Relaxed structures: Pa-3 CuS2(100) on P4/nmm Ba2OTe(001)

4 cells of CuS2(100) on 5 of Ba2OTe(001), with [001] along [120]; the film is strained by −2.1% and −2.1% in the plane and +3.3% along its normal. The learned potential PET-MAD placed the film on the substrate, for up to three pairs of terminations. DFT then relaxed up to 6 Å on each side of the interface, with the rest of the substrate held and the rest of the film rigid, and the same atoms of each slab alone.

The strained slab of Pa-3 CuS2(100) alone (32 Cu and 64 S atoms), relaxed in r2SCAN+rVV10:
96
Lattice="5.0417 10.0835 0 -10.0835 5.0417 0 0 0 24" pbc="T T F"
S -3.73 3.562 6.967
S 1.15 4.274 6.966
S -8.772 6.083 6.966
S -3.892 6.795 6.966
S -1.209 8.604 6.967
S 3.67 9.315 6.966
S -6.251 11.125 6.967
S -1.371 11.836 6.966
Cu -0.876 1.405 7.736
Cu -5.918 3.926 7.736
Cu -2.288 5.262 7.735
Cu 1.645 6.447 7.736
Cu -7.33 7.783 7.735
Cu -3.397 8.967 7.736
Cu 0.233 10.304 7.735
Cu -4.809 12.825 7.735
S -3.199 1.923 8.066
S -0.48 3.714 8.064
S -8.241 4.444 8.065
S -5.522 6.235 8.064
S -0.679 6.964 8.065
S 2.041 8.756 8.064
S -5.72 9.485 8.066
S -3.001 11.277 8.065
S -0.704 0.61 9.986
S -5.746 3.131 9.985
S -3.027 4.923 9.985
S 1.816 5.651 9.986
S -8.069 7.443 9.985
S -3.225 8.172 9.986
S -0.506 9.964 9.985
S -5.548 12.485 9.985
Cu -3.482 2.658 10.529
Cu 0.278 3.929 10.53
Cu -8.524 5.178 10.529
Cu -4.764 6.45 10.53
Cu -0.961 7.699 10.529
Cu 2.799 8.971 10.53
Cu -6.002 10.22 10.529
Cu -2.243 11.492 10.53
S -1.23 2.19 11.136
S -6.272 4.71 11.136
S -1.448 5.449 11.135
S 1.291 7.231 11.136
S -6.489 7.969 11.135
S -3.751 9.752 11.136
S 1.073 10.49 11.136
S -3.968 13.011 11.136
S -3.75 3.453 12.882
S 1.076 4.194 12.887
S -8.792 5.974 12.882
S -3.966 6.715 12.887
S -1.229 8.495 12.882
S 3.597 9.236 12.887
S -6.271 11.015 12.882
S -1.445 11.757 12.887
Cu -0.953 1.39 13.509
Cu -5.995 3.911 13.509
Cu -2.256 5.19 13.508
Cu 1.567 6.432 13.509
Cu -7.298 7.71 13.508
Cu -3.474 8.953 13.509
Cu 0.264 10.231 13.508
Cu -4.777 12.752 13.508
S -3.229 1.862 14.023
S -0.511 3.654 14.027
S -8.27 4.383 14.023
S -5.553 6.175 14.027
S -0.708 6.903 14.023
S 2.01 8.696 14.027
S -5.75 9.424 14.023
S -3.032 11.217 14.027
S -0.683 0.655 15.961
S -5.725 3.176 15.961
S -3.007 4.968 15.962
S 1.838 5.697 15.961
S -8.049 7.489 15.962
S -3.204 8.218 15.961
S -0.486 10.01 15.962
S -5.528 12.53 15.962
Cu -3.394 2.658 16.257
Cu 0.222 4.002 16.26
Cu -8.435 5.179 16.257
Cu -4.82 6.523 16.26
Cu -0.873 7.7 16.257
Cu 2.743 9.044 16.26
Cu -5.915 10.221 16.257
Cu -2.299 11.565 16.26
S -1.195 2.288 17.06
S -6.237 4.809 17.06
S -1.392 5.537 17.061
S 1.326 7.33 17.06
S -6.434 8.058 17.061
S -3.716 9.851 17.06
S 1.129 10.579 17.061
S -3.913 13.1 17.061
